Relaxed surfaces of TiO2 (C2/m)

Miller indices refer to the conventional cell with roughly a = 12.2 Å, b = 3.7 Å, c = 6.5 Å, beta = 107.0°. A slab's termination, or an adsorbate's site, needn't be the most stable one. Unless it was free, the lattice is the bulk crystal's, which may come from another functional.

A (40-1) slab (32 O and 16 Ti atoms), relaxed in r2SCAN:
48
Lattice="3.7332 0 0 1.8666 12.7492 0 0 0 25.8724" pbc="T T F"
O 3.733 2.416 7.327
O 1.867 4.468 7.422
Ti 3.733 4.322 7.813
O 1.867 8.644 8.037
O 3.733 6.354 8.153
O 1.867 12.37 8.303
Ti 3.733 8.022 8.498
Ti 1.867 10.635 8.641
O 3.733 10.273 8.745
Ti 3.733 1.49 8.784
O 1.867 1.392 9.382
O 3.733 3.624 9.525
O 3.733 8.153 10.362
O 1.867 10.311 10.487
Ti 3.733 10.224 11.011
O 3.733 1.498 11.101
Ti 1.867 1.057 11.299
O 3.733 12.015 11.343
Ti 3.733 3.753 11.372
O 3.733 5.532 11.543
O 1.867 3.295 11.715
Ti 3.733 7.287 12.044
O 1.867 7.272 12.489
O 3.733 9.397 12.588
O 1.867 1.197 13.284
O 3.733 3.322 13.383
Ti 1.867 3.307 13.828
O 3.733 7.298 14.158
O 1.867 5.062 14.33
Ti 1.867 6.84 14.501
O 3.733 11.328 14.529
Ti 3.733 9.536 14.573
O 1.867 9.095 14.771
Ti 1.867 0.37 14.861
O 3.733 0.283 15.386
O 1.867 2.44 15.51
O 1.867 6.97 16.348
O 3.733 9.201 16.49
O 1.867 0.32 17.128
Ti 1.867 9.103 17.089
Ti 1.867 12.708 17.231
Ti 1.867 2.571 17.375
O 1.867 10.972 17.569
O 1.867 4.239 17.719
O 3.733 1.95 17.835
Ti 1.867 6.272 18.059
O 3.733 6.125 18.45
O 1.867 8.178 18.545

A (111) slab (32 O and 16 Ti atoms), relaxed in r2SCAN:
48
Lattice="6.3731 0 0 -0.7417 7.5123 0 0 0 27.5533" pbc="T T F"
O 2.299 6.03 7.475
O 5.684 5.799 7.837
Ti 3.967 6.463 8.181
O 4.817 0.715 8.568
Ti 0.919 5.876 8.676
O 0.895 7.423 9.59
O 2.876 2.513 9.705
O 3.601 5.639 9.69
Ti 4.6 1.763 10.055
O 1.074 4.641 10.133
O 0.102 1.989 10.5
Ti 1.801 1.312 10.716
Ti 2.954 4.386 10.858
O 4.692 3.586 11
O 3.815 0.719 11.266
Ti 0.043 3.769 11.655
O 1.931 3.09 12.041
O 2.973 5.592 12.205
O 1.619 0.453 12.516
O -0.173 5.326 12.62
Ti 2.824 7.229 12.944
O -0.176 2.624 13.186
O 4.538 7.466 13.601
Ti -0.092 6.752 13.689
Ti 1.702 2.383 13.865
O 3.445 1.669 13.953
O 1.786 6.511 14.367
Ti 5.159 1.906 14.609
O 1.782 3.809 14.934
O 0.732 1.17 15.038
O 5.009 3.543 15.348
O -0.321 6.045 15.512
Ti 1.566 5.366 15.898
O 4.909 0.903 16.287
O 3.291 5.549 16.553
Ti 5.029 4.749 16.696
Ti 0.551 0.311 16.837
O 1.508 7.146 17.053
O 0.536 4.494 17.42
Ti 3.383 7.372 17.498
O 5.107 6.622 17.848
O 4.381 3.496 17.864
O 0.715 1.712 17.964
Ti 0.691 3.26 18.877
O 3.907 0.907 18.985
Ti 4.015 2.672 19.372
O 2.299 3.336 19.717
O 5.684 3.105 20.078

A (60-1) slab (48 O and 24 Ti atoms), relaxed in r2SCAN:
72
Lattice="3.7332 0 0 1.8666 18.8253 0 0 0 25.6903" pbc="T T F"
O 3.733 6.289 7.114
O 3.733 2.601 7.51
O 1.867 17.216 7.471
O 3.733 9.89 7.694
O 3.733 15.169 7.699
Ti 3.733 4.654 7.791
Ti 3.733 8.106 7.91
Ti 3.733 17.12 7.885
O 1.867 0.36 7.951
O 1.867 4.313 7.979
Ti 1.867 2.055 8.064
O 1.867 7.9 8.226
O 3.733 12.559 9.08
Ti 3.733 10.833 9.347
Ti 3.733 14.485 9.284
O 3.733 4.642 9.674
O 3.733 16.69 9.682
O 3.733 8.317 9.819
O 1.867 10.358 9.845
O 1.867 2.451 9.898
O 1.867 14.477 9.885
Ti 1.867 4.521 10.238
Ti 1.867 8.038 10.245
O 1.867 6.314 10.557
O 1.867 0.06 11.4
O 3.733 10.774 11.412
Ti 3.733 17.099 11.49
O 3.733 14.842 11.579
Ti 1.867 1.847 11.719
Ti 1.867 14.399 11.832
O 1.867 3.988 11.933
Ti 1.867 10.805 11.886
O 1.867 16.744 11.898
O 1.867 8.648 11.975
O 3.733 1.908 12.145
O 1.867 12.64 12.084
O 3.733 17.026 13.545
O 1.867 6.294 13.607
O 1.867 10.286 13.715
O 1.867 2.19 13.792
Ti 1.867 8.129 13.804
O 1.867 14.946 13.757
Ti 1.867 4.535 13.858
Ti 1.867 17.087 13.972
O 3.733 4.092 14.112
Ti 3.733 1.835 14.2
O 3.733 0.049 14.29
O 3.733 8.16 14.278
O 1.867 12.62 15.133
Ti 1.867 10.896 15.446
Ti 1.867 14.413 15.453
O 1.867 4.457 15.805
O 1.867 8.576 15.845
O 1.867 16.483 15.792
O 3.733 10.617 15.871
O 3.733 2.244 16.009
O 3.733 14.292 16.016
Ti 3.733 8.101 16.343
Ti 3.733 4.449 16.406
O 3.733 6.375 16.61
O 1.867 11.034 17.464
Ti 1.867 16.879 17.626
O 1.867 14.621 17.711
O 1.867 18.574 17.739
Ti 3.733 1.814 17.805
Ti 3.733 10.828 17.78
Ti 3.733 14.28 17.899
O 3.733 3.765 17.992
O 3.733 9.044 17.996
O 1.867 1.718 18.219
O 3.733 16.333 18.181
O 3.733 12.645 18.576

A (100) slab (16 O and 8 Ti atoms), relaxed in r2SCAN with the first 10 atoms held:
24
Lattice="3.7332 0 0 0 6.5611 0 0 0 24.9944" pbc="T T F"
Ti 1.867 5.94 10.231
O 0 2.354 10.883
O 1.867 4.328 10.948
Ti 1.867 2.515 11.324
O 1.867 0.44 11.817
O 1.867 2.556 13.177
Ti 1.867 0.481 13.67
O 1.867 5.229 14.047
O 0 0.642 14.111
Ti 1.867 3.617 14.763
O 0 0.602 7.389
O 0 3.479 7.975
Ti 0 5.479 8.019
O 1.867 5.377 8.33
Ti 0 1.922 8.771
O 1.867 1.593 9.363
O 0 6.147 9.798
O 0 3.41 15.197
O 1.867 1.403 15.632
Ti 0 1.074 16.224
O 1.867 4.18 16.665
Ti 0 4.078 16.975
O 0 6.079 17.019
O 0 2.394 17.606

A (71-1) slab (56 O and 28 Ti atoms), relaxed in r2SCAN:
84
Lattice="7.5488 0 0 0.4623 11.9868 0 0 0 24.9097" pbc="T T F"
O 4.005 0.32 7.027
O 6.572 9.552 7.309
O 2.147 2.901 7.4
O 1.981 7.707 7.545
O 7.138 2.078 7.632
O 6.481 4.807 7.72
Ti 3.528 1.91 7.885
Ti 0.385 3.679 7.945
Ti 5.391 10.906 7.866
Ti 0.684 9.016 7.955
O 1.576 10.551 8.234
O 6.456 11.833 8.843
O 4.745 2.93 8.85
O 1.375 5.153 8.926
O 3.995 5.866 8.9
Ti 2.323 6.76 9.071
Ti 5.389 4.794 9.204
O 4.163 10.391 9.188
Ti 6.736 1.476 9.335
O 3.139 1.128 9.528
O 0.521 8.084 9.49
Ti 2.413 11.55 9.517
O 7.341 3.366 9.722
O 0.667 0.755 9.961
O 3.148 7.986 10.409
O 6.498 5.807 10.502
Ti 0.945 4.486 10.79
O 5.764 8.594 10.776
Ti 3.913 2.445 10.878
Ti 4.207 9.513 10.87
O 5.651 1.426 10.973
O 2.322 3.407 10.976
O 4.898 4.023 11.095
Ti 7.166 7.527 11.052
O 2.408 10.64 11.051
O 1.482 6.278 11.156
O 4.998 10.859 12.07
Ti 2.737 7.273 12.21
O 0.727 8.66 12.208
O 7.517 4.133 12.41
Ti 5.68 5.226 12.371
O 7.615 11.468 12.437
Ti 5.562 0.445 12.539
O 3.724 1.538 12.5
O 4.089 6.19 12.472
O 3.428 8.998 12.702
Ti 1.418 10.385 12.7
O 6.705 6.799 12.84
O 6.343 1.648 13.814
O 2.673 11.379 13.753
O 1.37 2.264 13.934
O 5.59 4.245 13.937
O 1.747 7.018 13.859
Ti 4.538 10.131 13.857
Ti 7.329 3.226 14.032
Ti 7.497 8.144 14.039
Ti 2.748 1.185 14.119
O 5.94 9.064 14.134
O 5.206 11.851 14.408
O 1.007 9.672 14.501
O 3.026 4.916 14.949
O 3.901 2.306 15.188
O 0.553 4.543 15.382
Ti 1.741 6.108 15.392
O 3.634 9.574 15.42
Ti 4.506 4.195 15.574
Ti 5.852 0.877 15.705
O 7.54 7.267 15.722
Ti 1.831 10.898 15.839
O 2.317 0.519 15.984
O 7.709 11.792 16.01
O 6.496 2.741 16.059
O 5.248 5.825 16.067
O 2.579 7.107 16.675
Ti 3.307 1.992 16.965
Ti 0.165 3.761 17.024
Ti 6.313 6.752 17.044
Ti 3.471 8.642 16.954
O 4.76 0.864 17.19
O 4.103 3.593 17.278
O 2.173 9.951 17.365
O 1.546 2.77 17.509
O 5.132 8.106 17.601
O 7.237 5.351 17.882

A (60-1) slab (48 O and 24 Ti atoms), relaxed in r2SCAN:
72
Lattice="3.7332 0 0 1.8666 18.8253 0 0 0 27.7212" pbc="T T F"
O 3.733 6.555 7.072
O 1.867 4.396 7.418
Ti 3.733 4.888 7.528
O 3.733 10.114 7.704
Ti 3.733 8.343 7.919
O 1.867 8.105 8.19
O 3.733 12.764 8.99
Ti 3.733 11.047 9.348
O 3.733 4.558 9.364
O 1.867 2.45 9.843
O 3.733 8.358 9.804
O 1.867 10.609 9.826
O 3.733 16.23 9.767
Ti 1.867 4.292 10.004
Ti 3.733 14.444 9.955
Ti 1.867 7.922 10.179
O 1.867 6.222 10.311
O 1.867 14.232 10.281
O 3.733 18.803 11.238
O 3.733 10.861 11.395
Ti 1.867 1.824 11.535
Ti 3.733 17.059 11.465
O 1.867 3.988 11.781
O 1.867 8.666 11.892
Ti 1.867 10.74 11.87
O 3.733 14.614 11.876
O 1.867 16.648 11.938
O 3.733 1.845 12.065
Ti 1.867 14.24 12.288
O 1.867 12.51 12.452
O 1.867 6.299 13.442
O 3.733 17.035 13.522
O 1.867 2.209 13.726
Ti 1.867 4.546 13.661
Ti 1.867 8.14 13.741
O 1.867 10.22 13.723
O 3.733 4.139 13.995
O 1.867 14.952 13.998
Ti 1.867 17.033 13.98
Ti 3.733 1.802 14.06
O 3.733 8.138 14.199
O 3.733 0.048 14.28
O 1.867 12.663 15.269
Ti 1.867 10.932 15.434
O 1.867 4.503 15.656
O 1.867 8.525 15.784
O 3.733 10.559 15.845
O 1.867 16.506 15.829
O 3.733 2.359 15.941
Ti 1.867 14.433 15.851
Ti 3.733 4.523 16.186
Ti 3.733 8.113 16.256
O 3.733 14.312 16.327
O 3.733 6.369 16.483
O 3.733 0.125 17.41
O 1.867 10.941 17.441
Ti 1.867 17.25 17.543
Ti 3.733 2.055 17.718
Ti 3.733 10.729 17.767
O 3.733 3.897 17.878
O 1.867 14.564 17.895
O 3.733 16.814 17.918
O 3.733 8.943 17.954
O 1.867 1.789 18.357
Ti 3.733 14.125 18.373
O 3.733 12.408 18.731
O 1.867 17.068 19.532
Ti 3.733 16.83 19.802
O 3.733 15.059 20.018
Ti 1.867 1.459 20.193
O 3.733 1.952 20.303
O 3.733 18.618 20.649
